Relaxed point defects in Sr4PtO6 (R-3c)

Each is one defect in a periodic cell, named by the atoms that it adds and removes. Nearby atoms may have rearranged, and its site needn't be the most stable one. Unless it was free, the lattice is the bulk crystal's, which may come from another functional.

Ag in place of one Sr atom (AgO36Pt6Sr23, charge +1, atomic moments summing to 1.9 μB), relaxed in r2SCAN:
66
Lattice="4.8745 -8.4429 0 -4.8745 -8.4429 0 0 0 -11.9128" pbc="T T T"
Pt 4.87 -8.443 -11.895
O -1.022 -12.61 -11.106
O 1.686 -11.464 -11.102
O -0.664 -9.686 -11.103
Sr 1.291 -14.074 -10.866
Sr -3.089 -10.968 -10.862
Sr 1.791 -8.725 -10.864
Sr 0.004 -5.627 -10.932
O -3.276 -8.237 -10.682
O 3.885 -7.155 -10.693
O -0.63 -1.498 -10.693
Pt -0.001 -11.254 -9.915
O 1.029 -6.96 -9.149
O -1.671 -5.849 -9.15
O 0.637 -4.064 -9.146
Sr -1.758 -13.837 -8.937
Sr 3.112 -11.494 -8.935
Sr -1.351 -8.44 -8.935
Ag 0.006 -0.017 -8.936
O 0.641 -12.814 -8.726
O -1.672 -11.032 -8.725
O 1.028 -9.92 -8.722
Pt -0.001 -5.626 -7.957
O -0.619 -15.383 -7.183
O 3.901 -9.72 -7.19
O -3.257 -8.644 -7.174
Sr 1.795 -8.153 -7.01
Sr -3.09 -5.914 -7.01
Sr 1.294 -2.808 -7.008
Sr 0 -11.255 -6.941
O -0.659 -7.194 -6.77
O 1.687 -5.416 -6.769
O -1.027 -4.268 -6.767
Pt -4.868 -8.436 -5.976
O 1.029 -12.595 -5.153
O -1.677 -11.474 -5.152
O 0.647 -9.689 -5.153
Sr -1.3 -14.055 -4.96
Sr 3.075 -10.975 -4.963
Sr -1.775 -8.734 -4.957
Sr 0 -5.626 -4.982
O 3.218 -8.219 -4.795
O -3.853 -7.111 -4.788
O 0.638 -1.547 -4.792
Pt 0 -11.256 -3.964
O -1.034 -6.97 -3.185
O 1.68 -5.853 -3.185
O -0.646 -4.058 -3.185
Sr 1.791 -13.776 -2.978
Sr -4.871 -8.442 -2.98
Sr 1.291 -8.439 -2.981
Sr 1.791 -3.104 -2.982
O -0.644 -12.825 -2.774
O 1.682 -11.032 -2.779
O -1.033 -9.917 -2.773
Pt -0.001 -5.626 -1.997
O 0.637 -15.336 -1.164
O -3.854 -9.768 -1.167
O 3.214 -8.661 -1.171
Sr 0.003 -11.254 -0.978
Sr -1.776 -8.149 -1.002
Sr 3.075 -5.902 -0.997
Sr -1.299 -2.827 -1
O 0.645 -7.191 -0.81
O -1.678 -5.408 -0.806
O 1.028 -4.283 -0.808

Ag in place of one Sr atom (AgO36Pt6Sr23, charge -3), loosely relaxed in r2SCAN:
66
Lattice="4.8745 -8.4429 0 -4.8745 -8.4429 0 0 0 -11.9128" pbc="T T T"
O -0.991 -12.615 -11.144
O 1.664 -11.476 -11.1
Sr 1.321 -14.035 -10.994
Sr 0.058 -5.945 -10.994
Sr -3.092 -11.034 -10.875
O -3.207 -8.112 -10.855
O -0.832 -9.834 -10.823
Sr 1.848 -8.853 -10.77
O 3.834 -7.102 -10.784
O -0.577 -1.544 -10.73
Pt 0.005 -11.363 -9.839
Ag -1.325 -8.323 -9.214
O -1.597 -5.928 -9.156
O 0.641 -4.141 -9.235
Sr -4.745 -8.363 -8.995
O 1.177 -6.95 -9.048
Sr -1.72 -3.144 -8.998
Sr -1.773 -13.812 -8.923
O 0.754 -12.948 -8.72
O -1.671 -11.305 -8.648
O 1.134 -10.087 -8.639
Pt 0.036 -5.622 -7.931
O 3.929 -9.723 -7.262
O -0.67 -15.261 -7.208
O -3.164 -8.568 -7.162
Sr 1.692 -8.153 -6.954
Sr -3.002 -5.962 -7.006
Sr 1.324 -2.77 -6.973
Sr -0.002 -11.318 -6.924
O -1.056 -4.247 -6.827
O 1.663 -5.317 -6.695
O -0.598 -7.064 -6.613
Pt 0.021 -16.811 -6.024
O -1.697 -11.537 -5.154
O 0.581 -9.685 -5.168
O 1.04 -12.577 -5.106
Sr 3 -10.822 -5.082
Sr -1.315 -14.082 -4.963
Sr -1.758 -8.641 -5.01
Sr -0.046 -5.369 -4.864
O 0.808 -1.428 -4.921
O 3.182 -8.197 -4.83
O -3.891 -7.044 -4.762
Pt -0.039 -11.234 -3.942
O -0.59 -3.369 -3.458
O -1.085 -6.873 -3.237
O 1.702 -5.843 -3.18
Sr -0.029 -0.129 -3.057
Sr 1.753 -13.738 -2.972
Sr 1.773 -3.095 -2.961
Sr 1.219 -8.373 -2.851
O -1.116 -9.88 -2.823
O -0.634 -12.751 -2.681
O 1.6 -10.971 -2.743
Pt 0.012 -5.617 -1.969
O 0.593 -15.329 -1.312
O 3.202 -8.706 -1.252
O -3.819 -9.801 -1.202
Sr -1.841 -8.101 -1.075
Sr -1.242 -2.854 -1.113
Sr 3.127 -5.87 -1.02
Sr -0.021 -10.991 -0.911
O -1.684 -5.387 -0.774
O 1.08 -4.355 -0.704
O 0.48 -8.039 -0.53
Pt 4.87 -8.436 -0.069

Ag in place of one Sr atom (AgO96Pt16Sr63, charge -1), relaxed in r2SCAN:
176
Lattice="9.7491 5.6286 7.9419 -9.7491 5.6286 7.9419 0 -11.2572 7.9419" pbc="T T T"
Ag -0.001 0.002 2.979
Pt -0.001 -5.623 3.968
Pt -4.87 2.812 3.968
Pt 4.87 2.811 3.968
O -1.022 -1.341 4.809
O 1.672 -0.215 4.811
O -0.65 1.556 4.81
Sr 1.258 -2.749 4.919
Sr -3.011 0.285 4.919
Sr 1.752 2.464 4.919
O -1.038 -4.283 5.159
O 4.228 1.243 5.158
O -3.191 3.039 5.158
Pt -0.001 0 5.981
O 3.199 -3.041 6.756
O -4.234 -1.25 6.756
O 1.034 4.291 6.756
Sr 0.006 -5.629 6.95
Sr -1.791 -2.52 6.963
Sr 3.078 -0.29 6.964
Sr -4.878 2.808 6.95
Sr -1.288 2.811 6.963
Sr 4.871 2.82 6.95
O 0.643 -1.578 7.173
O -1.689 0.232 7.173
O 1.044 1.346 7.174
Pt -4.875 -2.816 7.946
Pt 4.875 -2.813 7.946
Pt -0.002 5.629 7.946
O -1.041 -6.973 8.742
O 1.673 -5.872 8.737
O -0.643 -4.068 8.738
O -5.922 1.486 8.737
O 3.844 1.478 8.738
O -3.202 2.59 8.738
O 6.558 2.584 8.742
O -5.518 4.388 8.742
O 4.248 4.386 8.737
Sr 1.79 -3.111 8.929
Sr -3.589 0.005 8.929
Sr -0.001 0 8.941
Sr 1.798 3.105 8.929
Sr 1.258 -8.508 8.981
Sr -3.08 -5.351 8.951
Sr 6.174 0.009 8.951
Sr -7.997 3.164 8.98
Sr -3.095 5.342 8.951
Sr 6.738 5.343 8.98
O -1.022 -9.918 9.09
O 4.233 -4.384 9.136
O -3.2 -2.585 9.142
O -5.914 -1.474 9.136
O 3.837 -1.478 9.143
O -0.639 4.062 9.142
O 9.099 4.073 9.089
O -8.078 5.842 9.09
O 1.68 5.858 9.136
Pt -0.002 -5.634 9.931
Pt -4.878 2.818 9.931
Pt 4.879 2.815 9.931
O 3.197 -8.671 10.715
O -4.239 -6.878 10.714
O 1.037 -1.339 10.727
O -1.679 -0.229 10.728
O 8.075 -0.231 10.714
O -9.108 1.566 10.715
O 0.64 1.569 10.727
O -3.838 7.109 10.714
O 5.909 7.104 10.715
Sr -1.734 -8.257 10.92
Sr 3.071 -5.938 10.92
Sr -4.876 -2.812 10.921
Sr -1.287 -2.819 10.923
Sr 4.873 -2.816 10.921
Sr -6.678 0.309 10.92
Sr 3.084 0.296 10.923
Sr -1.799 2.523 10.924
Sr 8.017 2.628 10.92
Sr -6.285 5.629 10.92
Sr 0.002 5.628 10.921
Sr 3.605 5.628 10.92
O 0.637 -7.197 11.125
O -1.674 -5.393 11.125
O 1.038 -4.295 11.125
O -4.24 1.248 11.125
O 5.506 1.246 11.125
O -6.552 3.046 11.124
O 3.2 3.047 11.124
O -3.834 4.146 11.125
O 5.913 4.151 11.125
Pt 0 0 11.918
O 3.832 -4.153 12.706
O -5.915 -4.149 12.699
O -3.195 -3.046 12.701
O 6.55 -3.048 12.699
O -5.513 -1.243 12.706
O 4.234 -1.243 12.701
O -1.041 4.289 12.701
O 1.679 5.395 12.706
O -0.636 7.196 12.699
Sr -3.575 -5.639 12.891
Sr -0.001 -5.64 12.908
Sr 6.16 -5.635 12.913
Sr -7.96 -2.518 12.913
Sr 1.793 -2.527 12.908
Sr -3.085 -0.29 12.908
Sr 6.67 -0.277 12.89
Sr -4.885 2.82 12.908
Sr 1.291 2.816 12.908
Sr 4.884 2.819 12.908
Sr -3.096 5.915 12.89
Sr 1.799 8.152 12.913
O -5.902 -7.105 13.104
O 3.829 -7.113 13.105
O -0.64 -1.569 13.11
O 9.104 -1.558 13.104
O -8.075 0.24 13.105
O 1.678 0.23 13.11
O -1.039 1.338 13.11
O 4.245 6.873 13.105
O -3.203 8.663 13.104
Pt -4.873 -2.816 13.894
Pt 4.874 -2.812 13.894
Pt -0.003 5.628 13.894
O -1.68 -5.858 14.698
O 8.061 -5.858 14.667
O -9.104 -4.053 14.667
O 0.638 -4.064 14.691
O -3.839 1.479 14.69
O 5.912 1.474 14.697
O 3.2 2.585 14.691
O -4.234 4.384 14.698
O 1.042 9.91 14.666
Sr -6.672 -5.339 14.877
Sr 3.085 -5.345 14.891
Sr -1.798 -3.114 14.891
Sr 7.958 -3.109 14.877
Sr -6.172 0 14.891
Sr 0 0 14.892
Sr 3.594 0 14.891
Sr -1.799 3.113 14.891
Sr 3.086 5.345 14.891
Sr -1.288 8.446 14.877
O -4.236 -4.386 15.084
O 5.512 -4.381 15.084
O -6.55 -2.584 15.083
O 3.2 -2.581 15.091
O -3.836 -1.481 15.091
O 5.915 -1.475 15.084
O 0.634 4.061 15.091
O -1.681 5.861 15.084
O 1.037 6.964 15.083
O -1.042 -1.337 16.673
O 1.678 -0.234 16.673
O -0.637 1.57 16.673
Sr -4.884 -2.82 16.873
Sr 1.292 -2.817 16.875
Sr 4.884 -2.819 16.873
Sr -3.086 0.29 16.875
Sr 1.793 2.527 16.875
Sr -0.001 5.64 16.873
O -1.037 -4.288 17.083
O 4.231 1.245 17.082
O -3.195 3.041 17.082
Pt -0.001 0 17.864
O 3.2 -3.044 18.657
O -4.238 -1.25 18.657
O 1.036 4.294 18.657
Sr -1.8 -2.524 18.858
Sr 3.085 -0.296 18.858
Sr -1.287 2.82 18.858
O 0.637 -1.57 19.054
O -1.679 0.233 19.054
O 1.04 1.337 19.054
Sr -0.001 0 20.84
Pt -0.001 -0.001 23.802

Ag in place of one Sr atom (AgO96Pt16Sr63, atomic moments summing to 0.9 μB), relaxed in r2SCAN:
176
Lattice="9.7491 5.6286 7.9419 -9.7491 5.6286 7.9419 0 -11.2572 7.9419" pbc="T T T"
Ag 0.138 -0.239 2.978
Pt -0.001 -5.62 3.968
Pt 4.87 2.809 3.969
O -0.961 -1.281 4.697
O 1.639 -0.195 4.744
O -0.627 1.548 4.773
Sr 1.291 -2.797 4.926
Sr -3.038 0.299 4.906
Sr 1.762 2.5 4.911
O -1.03 -4.263 5.158
O 4.223 1.24 5.162
O -3.192 3.027 5.158
Pt 0.006 0.014 5.947
O 3.201 -3.039 6.744
O -4.222 -1.255 6.745
O 1.029 4.29 6.749
Sr 0.003 -5.627 6.95
Sr -4.88 2.812 6.949
Sr 4.87 2.821 6.95
Sr -1.793 -2.523 6.957
Sr 3.085 -0.29 6.958
Sr -1.292 2.816 6.95
O 0.641 -1.568 7.138
O -1.674 0.217 7.132
O 1.035 1.334 7.145
Pt -4.868 -2.818 7.941
Pt 4.875 -2.815 7.941
Pt -0.005 5.628 7.943
Pt 9.733 5.631 7.949
O -1.031 -6.977 8.74
O 1.676 -5.871 8.734
O -0.637 -4.061 8.733
O -5.925 1.482 8.739
O 3.839 1.48 8.734
O -3.209 2.587 8.736
O 6.564 2.588 8.737
O -5.543 4.391 8.741
O 4.244 4.385 8.74
Sr -3.074 -5.354 8.947
Sr 1.796 -3.113 8.93
Sr -3.59 0.001 8.927
Sr -0.002 -0.002 8.928
Sr 6.165 0.004 8.937
Sr 1.792 3.11 8.929
Sr -3.092 5.338 8.937
Sr 1.257 -8.478 8.99
Sr -7.976 3.112 8.972
Sr 6.702 5.352 8.987
O -1.028 -9.937 9.121
O 4.235 -4.382 9.132
O -3.192 -2.585 9.133
O -5.906 -1.479 9.136
O 3.836 -1.475 9.131
O -0.643 4.062 9.138
O 1.674 5.856 9.134
O 9.095 4.115 9.155
O -8.161 5.821 9.2
Pt -0.001 -5.63 9.928
Pt -4.885 2.819 9.929
Pt 4.88 2.814 9.928
O 3.201 -8.676 10.708
O -4.242 -6.879 10.718
O 1.035 -1.337 10.714
O -1.677 -0.23 10.714
O 8.073 -0.226 10.718
O -9.109 1.564 10.705
O 0.638 1.564 10.714
O -3.839 7.103 10.718
O 5.897 7.105 10.713
Sr -1.735 -8.256 10.919
Sr 3.08 -5.92 10.92
Sr -4.87 -2.824 10.92
Sr -1.285 -2.817 10.92
Sr 4.871 -2.815 10.92
Sr -6.663 0.281 10.92
Sr 3.08 0.292 10.918
Sr -1.793 2.522 10.915
Sr 7.977 2.561 10.911
Sr -6.208 5.631 10.928
Sr 0 5.63 10.921
Sr 3.585 5.629 10.92
O 0.642 -7.186 11.125
O -1.674 -5.394 11.12
O 1.038 -4.29 11.118
O -4.237 1.248 11.112
O 5.513 1.245 11.12
O -6.551 3.044 11.133
O 3.199 3.043 11.116
O 5.915 4.144 11.13
O -3.841 4.151 11.12
Pt -0.001 0 11.91
Pt 4.874 8.441 11.911
O -5.919 -4.157 12.707
O 3.835 -4.151 12.707
O -3.198 -3.052 12.705
O 6.551 -3.044 12.702
O -5.514 -1.253 12.705
O 4.238 -1.242 12.703
O -1.042 4.292 12.704
O 1.676 5.396 12.709
O -0.64 7.198 12.71
Sr -3.577 -5.646 12.893
Sr -0.003 -5.626 12.906
Sr 6.157 -5.628 12.91
Sr -7.958 -2.52 12.913
Sr 1.793 -2.523 12.904
Sr -3.081 -0.299 12.904
Sr 6.671 -0.283 12.903
Sr -4.866 2.807 12.907
Sr 1.285 2.812 12.903
Sr 4.873 2.812 12.907
Sr -3.09 5.92 12.902
Sr 1.796 8.144 12.91
O -5.912 -7.107 13.108
O 3.829 -7.111 13.101
O -0.64 -1.566 13.105
O 9.109 -1.555 13.104
O -8.072 0.238 13.103
O 1.676 0.229 13.105
O -1.04 1.336 13.104
O 4.244 6.87 13.107
O -3.203 8.669 13.107
Pt -4.876 -2.823 13.898
Pt 4.875 -2.812 13.897
Pt -0.003 5.627 13.899
O -1.681 -5.858 14.693
O 8.076 -5.857 14.693
O -9.1 -4.073 14.704
O 0.636 -4.061 14.693
O -3.835 1.473 14.694
O 5.92 1.476 14.692
O 3.2 2.583 14.693
O -4.236 4.381 14.691
O 1.034 9.916 14.701
Sr -6.669 -5.339 14.882
Sr 3.08 -5.338 14.891
Sr -1.794 -3.112 14.889
Sr 7.955 -3.103 14.888
Sr -6.165 -0.006 14.893
Sr -0.001 0 14.892
Sr 3.591 -0.002 14.893
Sr -1.794 3.104 14.89
Sr 3.086 5.334 14.889
Sr -1.292 8.44 14.88
O -4.243 -4.391 15.087
O 5.514 -4.378 15.089
O -6.554 -2.599 15.092
O 3.195 -2.581 15.088
O -3.836 -1.482 15.088
O 5.915 -1.476 15.087
O 0.637 4.055 15.087
O -1.679 5.861 15.089
O 1.032 6.964 15.094
O -1.041 -1.336 16.678
O 1.676 -0.232 16.678
O -0.636 1.569 16.679
Sr -4.874 -2.815 16.873
Sr 1.286 -2.817 16.878
Sr 4.872 -2.812 16.874
Sr -3.081 0.292 16.879
Sr 1.798 2.517 16.878
Sr 0 5.615 16.873
O -1.042 -4.292 17.08
O 4.239 1.245 17.077
O -3.198 3.044 17.078
Pt -0.001 -0.001 17.871
O 3.194 -3.043 18.663
O -4.235 -1.251 18.663
O 1.034 4.29 18.668
Sr -1.795 -2.523 18.863
Sr 3.082 -0.297 18.861
Sr -1.289 2.813 18.866
O 0.637 -1.568 19.066
O -1.676 0.23 19.066
O 1.039 1.335 19.066
Sr 0.002 -0.001 20.852
